Relaxed surfaces of GdSc2Rb3O6 (C2/m)

Miller indices refer to the conventional cell with roughly a = 5.8 Å, b = 10.1 Å, c = 6.7 Å, beta = 106.8°. A slab's termination, or an adsorbate's site, needn't be the most stable one. Unless it was free, the lattice is the bulk crystal's, which may come from another functional.

A (131) slab (5 Gd, 30 O, 15 Rb and 10 Sc atoms, net moment 35 μB), relaxed in r2SCAN:
60
Lattice="8.2285 0 0 -4.0851 9.1723 0 0 0 26.464" pbc="T T F"
Rb 5.528 0.649 7.778
Rb 2.93 6.801 7.799
Rb 4.126 3.65 7.94
O 1.33 4.093 8.089
O -0.142 7.425 8.084
O 2.607 1.164 8.244
Gd -0.639 5.211 8.342
O 0.11 0.044 8.448
Sc 0.771 2.14 8.504
Sc -1.958 8.327 8.505
O -1.29 2.973 8.588
O -2.734 6.225 8.579
O 0.621 2.194 10.514
O -0.773 5.153 10.525
O -2.033 8.168 10.511
Sc 6.819 3.039 10.723
Rb 2.128 4.609 10.7
Sc 5.46 6.09 10.723
Rb 0.772 7.677 10.693
Rb 3.503 1.563 10.756
Gd 4.069 9.14 10.757
O 4.918 4.021 10.893
O 3.515 6.944 11.039
O 6.155 1.027 11.062
O 6.875 2.968 12.914
O 5.434 6.18 12.897
O 4.035 9.122 13.063
Sc 6.186 0.936 13.237
Gd 4.826 3.98 13.232
Rb 0.045 5.513 13.197
Sc 3.465 7.023 13.227
Rb -1.331 8.566 13.232
Rb 1.377 2.446 13.267
O 1.531 8.01 13.401
O 2.776 4.992 13.55
O 4.217 1.779 13.567
O 6.136 1.015 15.425
O 3.496 6.932 15.402
O 4.733 3.938 15.571
Sc 4.192 1.869 15.741
Sc 2.832 4.92 15.741
Rb -2.08 6.397 15.708
Gd 1.497 7.991 15.707
Rb 0.65 0.283 15.771
Rb -0.705 3.35 15.764
O 2.196 2.806 15.94
O 0.802 5.765 15.95
O -0.63 8.963 15.953
O 4.156 1.735 17.885
O 2.713 4.986 17.876
Sc 0.652 5.819 17.96
O 1.313 7.915 18.016
Sc -0.705 8.804 17.959
Gd 2.062 2.748 18.122
O -1.184 6.795 18.22
O 1.564 0.534 18.38
O 0.093 3.866 18.375
Rb 5.525 4.309 18.524
Rb 6.721 1.158 18.665
Rb 4.123 7.31 18.686

A (10-1) slab (5 Gd, 30 O, 15 Rb and 10 Sc atoms, net moment 35 μB), relaxed in r2SCAN:
60
Lattice="7.5185 0 0 0 10.0389 0 0 0 26.4601" pbc="T T F"
Rb 3.697 3.356 7.772
Rb 3.697 6.683 7.772
Rb 3.643 0 7.988
O 6.12 1.818 8.091
O 6.12 8.221 8.091
O 6.16 5.019 8.22
Gd 7.466 0 8.35
O 1.373 5.019 8.444
Sc 7.429 3.383 8.494
Sc 7.429 6.656 8.494
O 1.464 1.772 8.579
O 1.464 8.267 8.579
O 0.103 0 10.532
O 0.032 3.271 10.504
O 0.032 6.768 10.504
Sc 1.543 1.673 10.725
Rb 5.193 1.68 10.708
Gd 1.58 5.019 10.745
Rb 5.169 5.019 10.728
Sc 1.543 8.366 10.725
Rb 5.193 8.359 10.708
O 2.883 0 10.885
O 2.973 3.235 11.054
O 2.973 6.804 11.054
O 1.522 1.757 12.906
O 1.522 8.282 12.906
O 1.616 5.019 13.051
Gd 2.982 0 13.23
Rb 6.741 0 13.23
Sc 2.982 3.334 13.23
Rb 6.741 3.347 13.23
Sc 2.982 6.705 13.23
Rb 6.741 6.692 13.23
O 4.347 5.019 13.409
O 4.442 1.757 13.554
O 4.442 8.282 13.554
O 2.99 3.235 15.406
O 2.99 6.804 15.406
O 3.08 0 15.575
Sc 4.42 1.673 15.735
Rb 0.795 5.019 15.733
Gd 4.384 5.019 15.715
Sc 4.42 8.366 15.735
Rb 0.771 1.68 15.752
Rb 0.771 8.359 15.752
O 5.86 0 15.928
O 5.931 3.271 15.956
O 5.931 6.768 15.956
O 4.5 1.772 17.881
O 4.5 8.267 17.881
Sc 6.053 3.383 17.966
O 4.59 5.019 18.016
Sc 6.053 6.656 17.966
Gd 6.016 0 18.11
O 7.322 5.019 18.24
O 7.362 1.818 18.369
O 7.362 8.221 18.369
Rb 2.32 0 18.472
Rb 2.266 3.356 18.688
Rb 2.266 6.683 18.688

A (001) slab (4 Gd, 24 O, 12 Rb and 8 Sc atoms, net moment 28 μB), relaxed in r2SCAN:
48
Lattice="5.7975 0 0 0 10.0389 0 0 0 28.7959" pbc="T T F"
Rb 3.003 1.846 8.191
Rb 0.777 5.019 8.22
Rb 3.003 8.193 8.191
O 2.134 0 10.041
O 1.841 3.274 10.048
O 1.841 6.765 10.048
O 4.73 1.805 10.108
O 4.955 5.019 10.117
O 4.73 8.233 10.108
Gd 0.027 0 10.957
Gd 2.907 5.019 11.122
Sc 5.793 3.329 11.165
Sc 5.793 6.71 11.165
Sc 2.914 1.658 11.296
Sc 2.914 8.381 11.296
O 1.02 1.734 12.247
O 1.02 8.305 12.247
O 3.783 0 12.292
O 3.895 3.253 12.308
O 0.87 5.019 12.274
O 3.895 6.786 12.308
Rb 1.927 0 14.422
Rb 4.861 1.657 14.386
Rb 1.904 3.363 14.41
Rb 4.839 5.019 14.374
Rb 1.904 6.676 14.41
Rb 4.861 8.382 14.386
O 0.098 0 16.522
O 2.871 1.767 16.488
O 5.746 3.285 16.549
O 2.983 5.019 16.504
O 5.746 6.754 16.549
O 2.871 8.272 16.488
Sc 3.852 3.361 17.5
Sc 3.852 6.678 17.5
Sc 0.973 1.69 17.631
Sc 0.973 8.349 17.631
Gd 3.859 0 17.674
Gd 0.941 5.019 17.839
O 1.81 0 18.679
O 4.925 1.746 18.747
O 2.036 3.214 18.687
O 2.036 6.825 18.687
O 4.925 8.293 18.747
O 4.632 5.019 18.755
Rb 0.191 0 20.576
Rb 3.763 3.174 20.605
Rb 3.763 6.865 20.605

A (130) slab (8 Gd, 48 O, 24 Rb and 16 Sc atoms, net moment 56 μB), relaxed in r2SCAN:
96
Lattice="6.7307 0 0 -1.7421 19.4522 0 0 0 27.3755" pbc="T T F"
Rb -1.105 12.607 7.012
Rb 0.564 18.835 7.067
Rb 4.075 5.662 7.182
O -1.225 17.507 8.545
O 1.45 1.433 8.596
O 3.049 7.624 8.588
O 3.968 11.308 8.558
O 2.318 4.608 8.78
O 4.779 14.303 8.753
Gd 2.599 9.693 9.413
Gd 6.671 0.023 9.519
Sc 4.279 16.148 9.535
Sc 0.995 3.226 9.551
Sc 1.739 6.428 9.61
Sc 3.406 12.983 9.604
O 0.061 5.156 10.114
O 2.573 14.9 10.138
O 5.995 2.054 10.311
O 0.899 8.324 10.278
O 1.752 11.725 10.253
O 3.319 18.023 10.284
Rb 5.096 7.329 10.541
Rb -0.785 10.573 10.535
Rb 0.823 17.024 10.488
Rb 3.394 0.874 10.608
Rb 4.282 4.084 10.622
Rb 0.041 13.827 10.574
O 4.999 16.084 11.429
O 1.642 2.955 11.452
O 2.498 6.35 11.479
O 3.286 9.528 11.483
O 4.121 12.677 11.459
O -0.996 19.256 11.529
Sc 2.473 11.453 12.243
Sc -0.029 1.75 12.281
Gd 0.794 4.972 12.311
Sc 1.644 8.215 12.253
Gd 3.301 14.714 12.306
Sc 4.115 17.933 12.26
O 5.144 0.406 12.914
O 0.929 10.128 12.904
O 5.929 3.564 13.125
O 0.076 6.988 13.097
O 1.697 13.283 13.091
O 2.573 16.717 13.115
Rb 5.038 9.067 13.633
Rb 3.361 2.596 13.713
Rb 4.187 5.84 13.742
Rb -0.867 12.311 13.663
Rb -0.033 15.57 13.725
Rb 0.785 18.789 13.65
O 0.797 1.624 14.285
O 2.418 7.919 14.278
O 3.296 11.343 14.251
O 4.91 17.642 14.261
O 1.565 4.779 14.471
O 4.081 14.501 14.462
Gd 5.924 0.193 15.07
Sc 0.021 3.454 15.133
Sc 0.851 6.692 15.123
Gd 1.701 9.935 15.064
Sc 2.523 13.157 15.094
Sc 3.368 16.426 15.115
O 1.748 15.104 15.847
O 5.104 2.23 15.917
O 5.939 5.379 15.892
O -0.003 8.557 15.896
O 0.853 11.952 15.923
O 2.484 18.275 15.947
Rb 2.453 1.08 16.801
Rb 3.279 4.334 16.841
Rb 4.129 7.578 16.835
Rb 4.943 10.823 16.754
Rb -0.899 14.033 16.767
Rb -0.071 17.335 16.888
O 0.742 3.182 17.122
O 1.596 6.583 17.098
O 3.23 12.853 17.065
O 4.164 16.337 17.092
O 6.652 0.007 17.237
O 2.433 9.751 17.261
Sc 5.819 1.924 17.771
Sc 0.756 8.479 17.765
Sc 1.499 11.681 17.824
Sc 3.204 18.211 17.841
Gd 2.554 14.884 17.856
Gd -0.105 5.214 17.963
O 4.446 0.604 18.622
O 0.176 10.299 18.595
O 5.257 3.599 18.818
O -0.554 7.283 18.787
O 1.044 13.474 18.78
O 1.977 16.852 18.83
Rb 5.15 9.245 20.193
Rb 0.188 15.524 20.309
Rb 3.599 2.3 20.363
